Relaxed structures from a DFT study of the reaction NH2* → NH* + H* (decomposition of an adsorbed fragment; the group's H moves to a surface C atom that is two bonds from its site) at two neighbouring atoms of a step's edge (C-NH2 and bare C) on otherwise H-covered 4H-SiC(0001) with bilayer steps

They can include metastable forms and reference structures, such as a clean host or a free molecule. Learned potentials proposed many of the starting structures, and made any amorphous part.

A slab (C80H64NSi80, net moment 1 μB), relaxed in r2SCAN+rVV10 with the first 96 atoms held:
225
Lattice="12.2996 0 0 0 21.3035 0 0 0 20" pbc="T T F"
H 0 1.775 6
H 3.075 1.775 6
H 6.15 1.775 6
H 9.225 1.775 6
H 1.537 4.438 6
H 4.612 4.438 6
H 7.687 4.438 6
H 10.762 4.438 6
H 0 7.101 6
H 3.075 7.101 6
H 6.15 7.101 6
H 9.225 7.101 6
H 1.537 9.764 6
H 4.612 9.764 6
H 7.687 9.764 6
H 10.762 9.764 6
H 0 12.427 6
H 3.075 12.427 6
H 6.15 12.427 6
H 9.225 12.427 6
H 1.537 15.09 6
H 4.612 15.09 6
H 7.687 15.09 6
H 10.762 15.09 6
H 0 17.753 6
H 3.075 17.753 6
H 6.15 17.753 6
H 9.225 17.753 6
H 1.537 20.416 6
H 4.612 20.416 6
H 7.687 20.416 6
H 10.762 20.416 6
C 0 1.775 7.08
C 3.075 1.775 7.08
C 6.15 1.775 7.08
C 9.225 1.775 7.08
C 1.537 4.438 7.08
C 4.612 4.438 7.08
C 7.687 4.438 7.08
C 10.762 4.438 7.08
C 0 7.101 7.08
C 3.075 7.101 7.08
C 6.15 7.101 7.08
C 9.225 7.101 7.08
C 1.537 9.764 7.08
C 4.612 9.764 7.08
C 7.687 9.764 7.08
C 10.762 9.764 7.08
C 0 12.427 7.08
C 3.075 12.427 7.08
C 6.15 12.427 7.08
C 9.225 12.427 7.08
C 1.537 15.09 7.08
C 4.612 15.09 7.08
C 7.687 15.09 7.08
C 10.762 15.09 7.08
C 0 17.753 7.08
C 3.075 17.753 7.08
C 6.15 17.753 7.08
C 9.225 17.753 7.08
C 1.537 20.416 7.08
C 4.612 20.416 7.08
C 7.687 20.416 7.08
C 10.762 20.416 7.08
Si 0 0 7.707
Si 3.075 0 7.707
Si 6.15 0 7.707
Si 9.225 0 7.707
Si 1.537 2.663 7.707
Si 4.612 2.663 7.707
Si 7.687 2.663 7.707
Si 10.762 2.663 7.707
Si 0 5.326 7.707
Si 3.075 5.326 7.707
Si 6.15 5.326 7.707
Si 9.225 5.326 7.707
Si 1.537 7.989 7.707
Si 4.612 7.989 7.707
Si 7.687 7.989 7.707
Si 10.762 7.989 7.707
Si 0 10.652 7.707
Si 3.075 10.652 7.707
Si 6.15 10.652 7.707
Si 9.225 10.652 7.707
Si 1.537 13.315 7.707
Si 4.612 13.315 7.707
Si 7.687 13.315 7.707
Si 10.762 13.315 7.707
Si 0 15.978 7.707
Si 3.075 15.978 7.707
Si 6.15 15.978 7.707
Si 9.225 15.978 7.707
Si 1.537 18.641 7.707
Si 4.612 18.641 7.707
Si 7.687 18.641 7.707
Si 10.762 18.641 7.707
C 0 0.004 9.545
C 3.075 0.003 9.545
C 6.15 0.004 9.546
C 9.225 0.005 9.545
C 1.537 2.646 9.578
C 4.612 2.645 9.578
C 7.687 2.647 9.578
C 10.762 2.648 9.578
C 0 5.296 9.601
C 3.075 5.293 9.599
C 6.149 5.293 9.6
C 9.225 5.296 9.602
C 1.539 7.968 9.604
C 4.612 7.973 9.614
C 7.686 7.962 9.6
C 10.762 7.968 9.604
C 0.004 10.643 9.612
C 9.227 10.644 9.609
C 3.079 10.651 9.623
C 6.151 10.655 9.615
C 1.527 13.328 9.58
C 4.612 13.324 9.598
C 7.695 13.327 9.584
C 10.761 13.32 9.597
C 3.074 15.995 9.6
C 6.15 15.995 9.6
C 9.226 15.996 9.599
C 12.298 15.996 9.6
C 1.537 18.676 9.649
C 4.612 18.675 9.649
C 7.688 18.676 9.649
C 10.762 18.677 9.649
Si 0 1.753 10.172
Si 3.074 1.752 10.171
Si 6.15 1.753 10.172
Si 9.225 1.754 10.172
Si 1.537 4.397 10.229
Si 4.611 4.395 10.229
Si 7.687 4.397 10.23
Si 10.763 4.398 10.231
Si 0.001 7.065 10.235
Si 3.074 7.061 10.235
Si 6.148 7.061 10.235
Si 9.226 7.065 10.238
Si 10.764 9.743 10.247
Si 7.686 9.754 10.238
Si -0.001 12.429 10.204
Si 3.06 12.446 10.184
Si 6.163 12.444 10.201
Si 9.223 12.428 10.208
Si 1.534 15.103 10.21
Si 4.612 15.105 10.215
Si 7.69 15.102 10.211
Si 10.762 15.101 10.214
Si -0.001 17.772 10.244
Si 3.074 17.772 10.244
Si 6.15 17.772 10.244
Si 9.225 17.772 10.244
Si 1.542 9.742 10.256
Si 4.622 9.753 10.274
Si 1.537 20.494 10.256
Si 4.612 20.494 10.256
Si 7.688 20.495 10.256
Si 10.762 20.495 10.256
H 0.012 12.468 11.696
H 6.224 12.536 11.682
H 9.21 12.454 11.7
H 2.969 12.562 11.667
H 1.535 15.084 11.7
H 4.611 15.095 11.705
H 7.689 15.088 11.701
H 10.762 15.094 11.705
H 0 17.736 11.736
H 3.074 17.736 11.736
H 6.15 17.736 11.736
H 9.225 17.736 11.736
C -0.001 1.58 12.047
C 3.074 1.579 12.047
C 6.15 1.58 12.047
C 9.225 1.581 12.047
C 1.535 4.282 12.115
C 4.61 4.277 12.115
C 7.689 4.284 12.117
C 10.763 4.287 12.117
C 0.001 6.987 12.122
C 3.07 6.966 12.115
C 6.144 6.958 12.12
C 9.23 6.982 12.128
C 7.679 9.485 12.068
C 1.551 9.623 12.133
C 10.769 9.636 12.123
C 4.615 9.643 12.182
Si 1.536 0.511 12.346
Si 4.612 0.513 12.346
Si 7.688 0.513 12.346
Si 10.762 0.512 12.346
H 10.774 10.65 12.547
H 1.558 10.632 12.57
H 4.011 11.614 12.579
Si -0.001 3.354 12.719
Si 3.072 3.352 12.718
Si 6.15 3.354 12.719
Si 9.226 3.356 12.719
Si 1.534 6.071 12.733
Si 4.602 6.062 12.736
Si 7.691 6.072 12.738
Si 10.769 6.076 12.739
Si 3.079 8.728 12.775
Si 6.141 8.723 12.769
Si 0.006 8.763 12.756
Si 9.236 8.772 12.763
N 4.583 10.892 12.997
H 5.506 11.291 13.128
H 1.536 21.192 13.696
H 4.612 21.194 13.696
H 7.688 21.196 13.697
H 10.762 21.194 13.697
H 0 3.343 14.209
H 3.072 3.342 14.209
H 6.15 3.345 14.209
H 9.226 3.345 14.209
H 1.536 6.08 14.224
H 4.602 6.076 14.227
H 7.687 6.082 14.229
H 10.771 6.083 14.23
H 12.297 8.762 14.246
H 3.079 8.716 14.261
H 6.164 8.752 14.258
H 9.221 8.781 14.252
